Relaxed structures: amorphous SiO2/HfO2 with an oxide layer of 50% Ac and 50% Ce

Each slab has the added oxide between SiO2 below and HfO2 above. Learned potentials melted, quenched and relaxed it. DFT then relaxed only its middle, for up to 12 steps.

A slab (Ac4Ce4Hf24O110Si24), relaxed in r2SCAN:
166
Lattice="10.5 0 0 0 10.5 0 0 0 30" pbc="T T F"
O 7.487 4.775 5.326
O 4.785 4.361 5.435
O 6.222 2.207 5.598
O 2.153 3.563 5.795
O 9.976 4.324 5.76
O 9.567 6.902 5.791
Si 6.265 3.812 5.884
O 1.538 8.068 6.011
O 0.274 1.742 6.085
Si 8.825 5.439 6.089
O 9.984 9.557 6.18
O 6.051 10.086 6.158
O 8.296 1.01 6.252
Si 0.625 3.317 6.329
Si 3.409 4.463 6.318
O 2.889 5.972 6.34
O 4.306 8.141 6.415
Si 10.488 8.053 6.529
Si 6.728 1.001 6.582
Si 9.77 0.587 6.673
Si 2.859 7.511 6.78
Si 5.507 8.925 7.161
O 6.395 3.799 7.505
O 8.242 5.737 7.575
O 6.797 7.999 7.599
O 0.604 3.731 7.884
O 3.838 4.085 7.852
O 6.477 1.127 8.21
O 0.049 7.833 8.181
O 9.853 0.628 8.28
Si 7.15 6.618 8.393
O 2.609 7.785 8.364
Si 5.287 4.387 8.514
O 4.895 9.647 8.48
O 5.663 5.964 8.58
Si 5.361 0.482 9.245
Si 1.071 4.476 9.239
Si 9.888 7.026 9.474
O 2.351 5.419 9.566
O 10.324 5.457 9.59
O 8.236 6.936 9.609
O 3.875 1.038 9.717
Si 10.08 0.243 9.826
O 5.173 3.712 9.949
O 1.201 10.387 9.885
O 8.81 9.711 10.04
O 1.339 3.116 10.086
Ce 3.133 7.217 10.427
Si 2.659 0.227 10.548
O 6.304 0.269 10.553
O 0.018 7.816 10.753
O 6.493 8.231 10.837
Si 7.423 9.539 10.893
O 9.871 1.335 11.019
O 3.343 9.405 11.159
Si 4.675 4.085 11.471
Si 1.875 2.844 11.558
O 4.885 5.667 11.637
O 2.309 1.29 11.777
O 3.113 3.793 11.93
O 5.528 2.949 12.253
O 8.343 3.023 12.328
O 1.896 6.957 12.257
Si 9.694 2.14 12.421
Si 0.394 7.647 12.37
O 0.563 3.169 12.497
O 7.746 9.794 12.46
Ac 7.059 6.653 12.697
O 9.9 6.433 12.902
Ce 5.387 10.445 12.982
Si 6.89 3.001 13.2
O 0.309 8.968 13.303
O 9.823 1.372 13.823
O 6.86 4.467 13.834
O 5.69 8.509 13.835
O 6.821 1.516 13.857
Ce 0.604 5.078 14.191
O 4.007 0.3 14.278
Ac 8.642 9.855 14.691
O 8.098 7.428 14.93
Ac 1.784 0.394 14.999
O 0.667 3.337 15.351
O 9.156 4.967 15.357
O 1.333 6.481 15.547
Si 8.482 6.312 16.028
O 2.655 8.74 16.104
Ce 9.255 2.81 16.244
Ac 5.314 8.189 16.21
O 7.367 2.145 16.447
O 10.226 0.59 16.544
O 6.913 9.947 16.481
O 7.035 6.003 16.743
Si 2.177 7.309 16.651
O 2.604 1.354 16.983
O 3.547 6.434 16.964
O 9.544 6.77 17.157
Hf 7.051 0.795 17.914
O 1.464 7.312 18.151
O 4.779 9.458 18.323
O 5.254 1.565 18.41
O 8.838 1.818 18.365
O 8.797 4.372 18.404
Hf 3.456 0.543 18.489
Hf 10.311 0.386 18.582
O 5.13 4.335 18.578
O 8.637 9.771 18.568
O 1.632 9.977 18.648
O 1.655 4.743 18.668
Hf 6.915 5.471 18.691
Hf 10.32 5.918 18.818
Hf 3.579 5.698 18.872
O 5.481 6.868 18.996
O 8.221 6.743 19.476
O 0.229 1.993 19.834
O 3.248 2.037 19.893
Hf 5.234 2.905 20.013
Hf 8.728 3.058 20.026
Hf 1.656 8.509 20.032
O 7.035 1.892 20.083
Hf 1.687 3.334 20.138
O 3.269 7.236 20.133
Hf 4.999 8.513 20.072
Hf 8.697 8.527 20.144
O 0.017 7.3 20.229
O 6.963 4.379 20.488
O 6.837 9.329 20.539
O 10.378 9.781 20.534
O 3.463 4.474 20.587
O 10.35 4.484 20.555
O 3.406 9.767 20.563
O 1.654 3.281 22.207
O 5.157 3.278 22.205
O 8.652 3.28 22.204
O 1.659 8.531 22.211
O 5.152 8.529 22.205
O 8.653 8.529 22.207
O 1.654 0.559 22.403
O 5.152 0.557 22.404
O 8.654 0.556 22.401
O 1.655 5.809 22.401
O 5.155 5.806 22.399
O 8.655 5.808 22.402
Hf 3.404 4.694 22.688
Hf 6.903 4.694 22.688
Hf 10.404 4.696 22.689
Hf 3.403 9.944 22.693
Hf 6.902 9.945 22.689
Hf 10.404 9.946 22.692
Hf 1.654 2.032 23.791
Hf 5.154 2.032 23.792
Hf 8.653 2.032 23.789
Hf 1.656 7.28 23.794
Hf 5.155 7.281 23.79
Hf 8.655 7.281 23.793
O 3.402 0.885 24.218
O 6.904 0.886 24.214
O 10.403 0.887 24.216
O 3.405 3.327 24.163
O 6.904 3.329 24.166
O 10.401 3.328 24.163
O 3.406 6.133 24.214
O 6.905 6.136 24.213
O 10.405 6.135 24.216
O 3.407 8.576 24.169
O 6.901 8.578 24.164
O 10.403 8.577 24.167

A slab (Ac4Ce4Hf24O110Si24), relaxed in r2SCAN:
166
Lattice="10.5 0 0 0 10.5 0 0 0 30" pbc="T T F"
O 8.751 1.072 5.349
O 0.899 1.515 5.466
O 9.747 3.645 5.557
O 7.981 8.925 5.627
O 6.188 0.344 5.827
O 9.071 6.394 5.833
O 3.649 1.097 5.881
Si 9.928 2.061 5.937
Si 7.746 10.481 6.066
O 7.373 4.471 6.206
Si 8.949 4.845 6.338
Si 2.13 1.106 6.465
Si 8.864 7.868 6.508
O 10.311 8.581 6.587
Si 5.07 1.144 6.679
O 5.533 2.681 6.846
O 1.906 10.106 7.041
Si 6.373 3.944 7.356
O 9.815 1.931 7.566
O 2.064 2.247 7.598
O 8.029 0.079 7.672
O 5.334 5.141 7.697
Si 0.784 9.171 7.724
O 9.45 4.824 7.895
O 8.181 7.773 7.993
O 4.922 0.519 8.18
O 1.421 7.861 8.41
Si 9.256 0.728 8.505
O 7.304 3.575 8.65
O 10.433 10.126 8.737
O 3.167 4.187 8.846
Si 4.35 5.271 8.966
O 3.718 6.763 9.045
Si 2.384 2.801 9.061
Si 8.576 4.446 9.21
Si 8.025 7.427 9.526
Si 2.681 7.912 9.505
Si 4.178 0.324 9.597
O 3.414 9.387 9.585
O 3.204 1.605 9.81
O 8.126 5.859 9.787
O 8.683 0.992 9.978
O 1.157 3.064 10.073
O 6.637 7.76 10.295
O 9.201 8.228 10.305
O 5.05 5.03 10.38
O 9.281 3.762 10.471
O 5.314 0.509 10.756
O 2.022 7.574 10.919
Si 0.093 3.229 11.273
Si 8.83 0.919 11.585
Si 6.517 7.191 11.833
O 10.111 1.822 11.949
O 5.541 3.037 11.862
Si 5.376 4.643 11.907
Si 9.243 8.389 11.898
Si 5.793 1.455 11.977
O 6.736 5.561 12.136
O 7.401 1.343 12.193
O 9.136 9.966 12.311
O 5.125 7.644 12.395
Si 1.583 8.043 12.419
O 0.575 4.127 12.52
O 10.463 7.605 12.561
O 7.914 7.709 12.565
O 1.621 9.614 12.651
O 4.373 5.016 13.108
O 4.901 1.011 13.284
O 2.396 7.182 13.478
Hf 4.245 7.049 14.115
O 6.763 9.89 14.141
Si 0.751 3.882 14.192
Ac 8.581 5.761 14.409
Si 5.269 10.339 14.415
O 2.076 2.95 14.463
O 4.178 9.161 14.505
Ac 1.964 0.325 14.639
O 9.791 3.373 14.725
O 6.422 3.9 14.822
O 0.794 5.349 14.902
O 6.183 6.771 14.912
Hf 8.626 9.816 14.864
Ce 4.565 3.513 15.025
O 10.103 0.579 15.076
O 9.142 8.066 15.421
O 3.899 5.61 15.666
O 5.103 0.764 15.78
O 2.072 7.622 16.534
O 7.982 10.467 16.632
O 8.036 5.696 16.69
Ac 9.476 2.225 16.89
Ce 1.776 5.644 16.903
Ce 5.987 6.037 16.875
O 1.861 10.416 16.978
O 1.057 3.588 17.325
O 5.151 3.862 17.278
O 5.943 8.447 17.275
Hf 6.047 10.429 17.387
Ac 8.811 7.99 17.96
Ce 2.033 8.924 18.279
O 0.345 6.612 18.51
O 6.608 1.458 18.638
O 4.379 10.062 18.666
O 0.269 1.571 18.849
O 6.79 6.768 18.973
O 3.818 7.314 18.953
O 3.603 2.172 19.127
Hf 5.481 3.126 19.11
O 2.647 4.858 19.129
Hf 1.671 3.033 19.223
O 7.243 9.53 19.237
O 10.339 9.37 19.253
O 7.349 3.993 19.437
Hf 5.485 8.388 19.48
O 0.28 4.068 20.226
O 2.142 9.877 20.32
Hf 0.236 0.396 20.448
O 5.097 4.603 20.436
Hf 0.182 5.946 20.426
Hf 7.017 0.544 20.541
Hf 3.718 0.586 20.474
Hf 7.007 5.552 20.538
Hf 3.601 5.986 20.458
O 8.829 6.614 20.858
O 8.868 1.208 20.955
O 1.861 1.791 21.004
O 5.474 1.868 20.976
O 1.86 6.88 21.044
O 5.342 9.791 20.962
O 5.395 7.028 21.061
O 0.12 0.507 22.663
O 3.622 0.502 22.661
O 7.126 0.5 22.661
O 3.62 5.75 22.665
O 0.128 5.757 22.668
O 7.121 5.751 22.663
O 0.123 3.035 22.854
O 3.623 3.028 22.858
O 7.125 3.027 22.857
O 0.125 8.283 22.857
O 3.623 8.277 22.86
O 7.125 8.277 22.858
Hf 1.871 1.916 23.143
Hf 5.373 1.914 23.145
Hf 8.875 1.915 23.146
Hf 5.373 7.164 23.148
Hf 8.875 7.166 23.147
Hf 1.873 7.164 23.152
Hf 0.124 4.501 24.249
Hf 3.622 4.499 24.248
Hf 7.124 4.499 24.247
Hf 0.124 9.753 24.247
Hf 3.624 9.75 24.245
Hf 7.125 9.75 24.246
O 1.872 0.545 24.616
O 5.373 0.543 24.617
O 8.872 0.543 24.622
O 1.874 5.794 24.628
O 5.372 5.792 24.621
O 8.871 5.793 24.619
O 1.871 3.351 24.672
O 5.374 3.351 24.671
O 8.875 3.352 24.674
O 1.874 8.604 24.675
O 5.374 8.602 24.672
O 8.875 8.602 24.674

A slab (Ac4Ce4Hf24O110Si24), relaxed in r2SCAN:
166
Lattice="10.5 0 0 0 10.5 0 0 0 30" pbc="T T F"
O 8.5 3.417 5.03
O 6.526 1.433 5.549
Si 7.221 2.867 5.95
O 3.839 0.305 6.119
O 5.876 3.805 6.163
Si 9.366 3.855 6.42
Si 5.399 0.698 6.515
O 0.466 3.497 6.64
O 9.153 5.465 6.572
O 6.089 9.77 6.783
O 1.533 9.385 6.97
Si 2.679 0.043 7.266
O 8.234 2.994 7.302
O 3.312 3.668 7.263
O 7.688 7.738 7.36
O 1.906 1.447 7.498
Si 4.943 3.433 7.474
Si 1.785 3.06 7.565
O 5.182 1.82 7.705
Si 8.811 6.591 7.693
O 10.291 7.312 7.885
Si 6.584 8.789 7.95
Si 1.046 8.331 8.149
O 2.461 7.602 8.592
O 5.242 8.067 8.573
O 3.459 9.999 8.612
O 5.672 4.279 8.653
O 8.081 5.749 8.891
O 7.314 9.8 8.999
O 1.367 3.552 9.061
Si 3.756 8.474 9.144
O 0.505 9.265 9.363
Si 6.792 5.016 9.631
Si 7.696 9.682 10.537
Si 1.938 3.455 10.586
O 5.968 6.087 10.574
O 8.72 8.414 10.641
O 3.579 3.196 10.665
O 7.519 4.002 10.697
Si 10.361 8.516 10.674
O 0.479 7.033 10.802
O 3.873 8.617 10.758
O 4.289 0.732 10.966
O 8.567 0.44 11.07
O 1.34 2.181 11.414
O 6.343 9.562 11.446
O 1.622 4.789 11.457
Si 4.702 9.78 11.563
Si 4.226 2.145 11.747
O 0.247 9.559 11.875
O 9.73 4.777 12.029
Si 0.377 5.99 12.083
Si 8.167 4.39 12.155
Si 5.81 6.1 12.223
Si 9.538 0.08 12.325
O 5.677 2.324 12.439
O 4.655 4.995 12.612
O 7.271 5.603 12.763
O 10.183 1.403 12.972
Si 1.321 1.885 13.047
O 9.81 7.048 12.994
O 5.417 7.439 12.989
O 3.217 2.29 13.066
O 4.326 9.828 13.112
O 7.958 3.18 13.243
O 1.62 6.375 13.19
O 8.708 9.893 13.509
Ce 2.905 4.682 13.644
Si 6.588 2.473 13.788
O 1.749 0.53 13.98
O 1.145 3.081 14.19
Ac 2.56 8.484 14.168
Ac 6.509 9.169 14.309
Si 9.777 7.382 14.544
O 6.922 1.121 14.599
O 5.795 3.341 14.964
O 0.219 8.658 15.122
O 8.323 7.728 15.241
O 3.457 6.261 15.303
Ac 9.776 0.734 15.379
Ce 3.203 1.394 15.498
O 10.345 6.188 15.514
O 4.066 10.141 15.771
O 3.009 3.803 15.963
O 8.586 2.87 16.452
Si 3.407 5.269 16.599
O 1.547 0.923 16.804
Ac 0.162 4.211 16.768
Ce 6.705 3.295 16.953
O 8.606 10.139 17.109
Ce 9.491 7.845 17.261
O 4.878 5.149 17.351
O 2.138 5.679 17.538
O 8.644 5.813 17.659
O 6.443 1.715 18.629
O 0.123 2.197 18.653
Hf 1.567 0.733 18.863
O 3.471 1.726 18.888
O 0.374 7.231 18.897
Hf 8.478 0.086 19.047
O 6.853 4.228 19.106
O 8.511 8.317 19.077
O 10.47 9.953 19.135
O 3.209 9.733 19.155
O 6.616 9.758 19.238
O 3.25 4.295 19.347
O 10.35 4.69 19.361
Hf 4.99 5.388 19.394
Hf 4.931 0.361 19.466
Hf 1.705 5.74 19.635
Hf 8.414 5.66 19.648
O 3.65 6.835 19.673
O 6.493 6.658 19.856
O 8.565 1.77 20.336
Hf 10.352 2.989 20.536
Hf 6.842 2.826 20.637
Hf 10.341 8.358 20.611
O 1.555 1.771 20.694
Hf 3.275 2.866 20.704
Hf 7.045 8.366 20.702
Hf 3.11 8.455 20.739
O 5.093 1.664 20.963
O 8.491 4.184 21.128
O 5.136 4.256 21.111
O 8.78 7 21.09
O 1.523 7.1 21.076
O 5.031 9.335 21.104
O 8.613 9.67 21.141
O 1.575 4.269 21.178
O 1.502 9.596 21.193
O 3.325 3.117 22.813
O 6.821 3.121 22.816
O 10.327 3.125 22.811
O 3.326 8.369 22.804
O 6.826 8.372 22.808
O 10.326 8.374 22.812
O 3.327 0.396 23.006
O 6.828 0.4 23.001
O 10.327 0.401 22.998
O 3.325 5.643 23
O 6.827 5.647 23.003
O 10.325 5.651 23.009
Hf 1.573 4.532 23.295
Hf 5.076 4.528 23.294
Hf 8.577 4.535 23.296
Hf 1.576 9.783 23.29
Hf 5.078 9.782 23.29
Hf 8.577 9.783 23.291
Hf 3.327 1.866 24.397
Hf 6.827 1.866 24.396
Hf 10.328 1.868 24.393
Hf 3.327 7.116 24.388
Hf 6.827 7.119 24.391
Hf 10.327 7.121 24.397
O 1.575 0.717 24.819
O 5.079 0.719 24.818
O 8.578 0.718 24.819
O 1.573 3.16 24.769
O 5.072 3.161 24.773
O 8.578 3.159 24.767
O 1.578 5.97 24.82
O 5.076 5.97 24.814
O 8.574 5.971 24.825
O 1.578 8.411 24.763
O 5.075 8.411 24.762
O 8.576 8.413 24.764

A slab (Ac4Ce4Hf24O110Si24), relaxed in r2SCAN:
166
Lattice="10.5 0 0 0 10.5 0 0 0 29" pbc="T T F"
O 1.021 2.878 5.035
O 8.848 3.365 5.014
O 9.662 0.844 5.165
O 3.728 3.622 5.2
O 1.872 5.429 5.221
O 8.555 5.945 5.244
O 8.934 8.699 5.162
O 5.6 1.878 5.503
O 6.349 4.383 5.496
Si 10.038 2.383 5.554
Si 2.183 3.877 5.63
Si 7.954 4.515 5.761
O 3.03 7.819 5.849
Si 5.149 3.364 5.948
Si 8.817 10.15 5.897
Si 9.135 7.288 5.963
O 4.617 9.996 6.017
O 7.244 10.468 6.013
O 0.26 7.228 6.141
Si 1.817 6.752 6.177
Si 5.798 0.552 6.393
Si 4.233 8.568 6.684
O 5.679 7.827 6.879
O 10.024 2.492 7.182
O 2.139 3.711 7.251
O 8.223 7.359 7.322
O 8.171 4.303 7.376
O 9.385 9.998 7.398
O 4.959 3.397 7.576
O 2.187 6.271 7.688
O 5.723 0.973 7.975
Si 6.803 7.678 8.048
Si 9.48 3.697 8.124
O 0.044 4.913 8.227
O 3.749 8.803 8.198
O 1.15 9.013 8.195
Si 1.66 4.864 8.283
Si 5.089 2.239 8.731
Si 10.202 9.527 8.679
O 6.067 6.392 8.781
O 3.556 2.053 9.191
Si 2.422 8.818 9.238
O 7.195 8.522 9.408
O 9.707 8.172 9.47
O 9.024 3.503 9.643
O 10.22 0.247 9.729
O 2.255 4.412 9.733
O 6.057 2.359 10.055
O 2.326 7.509 10.119
Si 2.723 2.911 10.283
Si 6.212 6.106 10.336
O 2.181 10.112 10.322
O 7.999 6.136 10.391
Si 8.412 7.938 10.374
O 1.34 2.139 10.609
O 5.562 4.705 10.683
Si 0.912 0.559 10.823
Si 8.827 4.648 10.788
Si 6.187 3.352 11.324
O 3.684 3.047 11.544
O 5.783 7.124 11.475
O 10.141 4.981 11.585
O 7.718 3.878 11.661
O 8.625 8.303 11.872
Ac 1.761 6.467 12.146
O 0.265 0.53 12.295
O 3.61 8.029 12.672
O 5.857 2.883 12.862
Si 4.862 7.032 12.853
O 6.629 10.354 12.878
O 4.261 5.535 13.094
Ce 10.373 3.244 13.302
O 1.849 4.096 13.315
Ce 8.529 10.168 13.252
Hf 3.707 3.526 13.535
O 8.425 2.191 13.668
Ac 4.449 9.976 14.007
Si 7.018 2.86 14.18
O 5.679 7.498 14.15
O 1.083 7.387 14.307
O 3.558 1.744 14.425
O 9.928 4.6 14.538
O 6.965 4.336 14.784
O 8.654 9.285 15.08
O 6.425 1.719 15.156
O 4.331 3.938 15.464
O 2.39 9.465 15.466
Si 1.989 7.903 15.559
Ac 9.456 6.852 15.708
Ce 5.41 5.848 15.77
O 3.185 6.879 16.015
Hf 4.705 2.025 16.236
O 7.181 6.728 16.325
O 4.735 0.042 16.37
O 0.994 7.808 16.891
Ac 7.261 10.292 17.293
Ce 2.306 10.38 17.717
O 6.045 2.08 17.789
O 0.981 1.773 17.883
O 3.505 1.927 17.909
O 8.771 8.266 17.936
O 8.684 1.842 18.005
O 0.945 5.023 17.957
O 6.117 5.078 17.996
O 5.986 8.317 17.974
O 3.475 5.007 18.072
O 8.69 5.13 18.065
Hf 2.266 6.681 18.218
O 3.255 8.542 18.221
Hf 2.066 3.4 18.506
Hf 7.446 3.439 18.485
Hf 7.287 6.823 18.457
O 0.619 10.11 19.09
Hf 10.02 1.521 19.445
O 0.668 6.982 19.52
O 5.901 10.429 19.492
Hf 4.841 1.615 19.606
Hf 10.072 5.147 19.562
Hf 9.874 8.606 19.591
Hf 4.792 8.671 19.57
Hf 4.788 5.094 19.651
O 3.413 0.002 19.942
O 0.641 3.34 19.885
O 5.987 3.37 19.938
O 3.367 6.751 20.012
O 5.901 6.818 19.954
O 8.777 10.359 20.012
O 3.394 3.349 20.076
O 8.679 3.398 20.058
O 8.652 6.818 20.074
O 4.571 1.613 21.711
O 9.818 1.61 21.692
O 4.569 5.112 21.711
O 9.819 5.105 21.696
O 4.572 8.607 21.71
O 9.819 8.611 21.694
O 2.043 1.609 21.898
O 7.29 1.606 21.895
O 2.045 5.106 21.901
O 7.29 5.108 21.889
O 2.046 8.611 21.9
O 7.291 8.606 21.886
Hf 3.161 3.357 22.197
Hf 8.408 3.358 22.174
Hf 3.162 6.859 22.194
Hf 8.409 6.857 22.173
Hf 3.159 10.36 22.193
Hf 8.407 10.357 22.172
Hf 0.567 1.607 23.282
Hf 5.826 1.605 23.293
Hf 0.571 5.104 23.284
Hf 5.826 5.107 23.29
Hf 0.57 8.608 23.281
Hf 5.828 8.604 23.288
O 9.776 3.357 23.648
O 9.777 6.858 23.648
O 9.774 10.363 23.647
O 1.718 3.354 23.718
O 4.532 3.361 23.67
O 6.974 3.358 23.706
O 1.717 6.857 23.71
O 4.53 6.859 23.67
O 6.975 6.857 23.704
O 1.716 10.357 23.714
O 4.53 10.36 23.665
O 6.974 10.351 23.707

A slab (Ac4Ce4Hf24O110Si24), relaxed in r2SCAN:
166
Lattice="10.5 0 0 0 10.5 0 0 0 30" pbc="T T F"
O 0.058 4.29 5.304
O 0.013 8.662 5.296
O 9.067 2.102 5.412
O 8.322 10.027 5.375
O 1.52 6.485 5.547
O 8.272 7.332 5.57
O 2.578 8.879 5.636
O 6.614 1.457 5.694
O 2.605 4.09 5.669
O 8.034 4.657 5.766
Si 9.034 8.709 5.945
Si 8.101 0.973 6.048
Si 9.26 3.594 5.973
Si 1.323 4.971 6.044
Si 1.286 8.006 6.024
O 4.821 10.1 6.059
O 4.25 2.17 6.153
O 4.728 7.453 6.19
Si 5.319 1.043 6.549
O 4.949 4.838 6.492
Si 3.943 8.838 6.486
Si 3.852 3.66 6.581
Si 8.076 6.075 6.573
Si 5.199 6.271 7.196
O 6.773 6.34 7.457
O 9.481 3.463 7.59
O 1.049 8.034 7.637
O 9.126 8.83 7.57
O 8.233 0.871 7.671
O 1.112 4.947 7.672
O 9.29 6.03 7.655
O 5.707 0.946 8.139
O 3.523 3.583 8.141
O 3.565 8.89 8.065
Si 10.117 4.784 8.294
O 4.507 6.543 8.643
Si 10.39 8.672 8.573
Si 7.152 0.854 8.89
O 1.491 1.993 8.918
O 0.366 10.152 9.179
Si 3.597 7.731 9.256
Si 2.721 2.965 9.377
O 7.482 9.967 9.72
Si 0.615 1.078 9.948
O 7.206 2.11 9.874
O 10.014 4.918 9.865
O 2.363 6.841 9.863
O 9.633 8.061 9.888
O 3.706 2.049 10.319
O 2.173 4.178 10.285
O 9.773 1.928 10.363
O 4.15 8.518 10.55
Si 8.425 8.987 10.643
Si 8.363 2.492 10.948
Si 2.484 5.608 10.977
O 1.535 0.987 11.309
O 7.983 3.992 11.366
O 7.668 7.815 11.421
Ce 9.023 5.975 11.521
O 9.259 9.984 11.641
Si 3.077 1.409 11.714
O 3.856 5.534 11.812
O 1.216 5.923 11.998
Si 3.6 8.865 12.031
O 3.806 10.497 12.159
O 8.008 1.691 12.336
O 2.053 8.422 12.283
Ac 5.397 3.89 12.682
Si 8.709 0.339 12.903
O 3.487 2.427 12.863
Si 1.159 7.25 13.005
O 10.059 7.492 12.995
O 4.536 8.346 13.216
O 7.919 5.876 13.332
O 7.586 9.947 13.642
O 9.854 0.727 13.97
Ce 5.425 10.303 14.307
Ce 8.138 7.767 14.401
O 1.713 6.902 14.469
O 5.887 1.974 14.831
O 5.253 4.725 14.927
Ac 4.186 6.935 15.236
O 6.275 8.277 15.224
O 10.206 8.95 15.381
Si 10.105 0.043 15.479
O 4.053 9.99 15.623
O 0.905 0.83 15.992
Ac 10.235 3.036 16.247
Hf 5.937 3.348 16.195
O 8.848 0.616 16.386
O 8.684 7.207 16.403
O 7.845 3.859 16.454
O 1.382 4.743 16.546
Ce 0.627 7.124 16.622
O 2.631 7.605 16.852
O 4.231 3.268 17.542
Ac 2.764 0.204 17.584
O 6.622 2.325 18.081
O 1.636 2.353 18.167
O 6.6 5.741 18.189
Hf 7.81 7.442 18.22
O 7.145 9.427 18.155
Hf 8.057 0.74 18.305
Hf 2.307 4.35 18.314
O 9.255 5.571 18.287
O 1.241 8.898 18.318
O 3.873 5.863 18.439
O 9.259 2.6 18.498
O 1.306 6.182 18.617
Hf 7.899 4.15 18.652
O 4.21 8.936 18.775
Hf 2.797 7.559 19.047
O 9.831 0.289 19.079
Hf 4.955 2.7 19.321
O 9.395 7.827 19.366
O 4.521 0.857 19.487
O 0.761 4.059 19.719
Hf 0.383 2.026 19.817
Hf 5.327 5.933 19.912
O 6.41 7.623 19.867
Hf 5.723 9.603 19.985
O 6.289 4.03 20.132
Hf 10.318 5.911 20.067
Hf 0.234 9.279 20.068
O 7.213 0.569 20.235
O 3.525 3.9 20.244
O 1.641 0.302 20.329
O 8.695 4.554 20.575
O 1.345 7.678 20.629
O 3.785 6.961 20.806
O 9.525 1.767 21.422
O 4.488 9.902 21.635
O 1.521 2.319 21.66
O 1.196 5.496 21.787
O 9.471 6.615 21.824
O 6.054 5.829 21.941
O 9.643 9.445 21.88
O 6.959 9.203 22.022
Hf 2.848 0.652 22.222
Hf 2.562 3.998 22.186
Hf 7.546 4.31 22.207
Hf 7.988 0.549 22.289
O 6.851 2.388 22.362
Hf 2.454 7.259 22.444
O 1.996 9.228 22.558
O 3.875 2.548 22.713
Hf 8.126 7.732 22.969
Hf 0.045 2.233 23.132
O 3.49 5.454 23.192
O 9.179 3.729 23.254
Hf 10.334 5.541 23.349
Hf 5.334 9.368 23.425
Hf 0.219 9.512 23.591
O 1.366 0.784 23.742
O 8.056 5.804 23.656
O 4.037 7.782 23.651
O 9.368 0.69 23.797
Hf 5.461 2.139 23.795
O 1.142 3.922 23.775
Hf 5.344 6.042 23.756
O 0.917 7.201 23.835
O 6.652 0.449 23.915
O 4.139 0.431 23.955
O 6.423 7.754 24.188
O 5.791 4.089 24.27
O 9.185 8.49 24.362
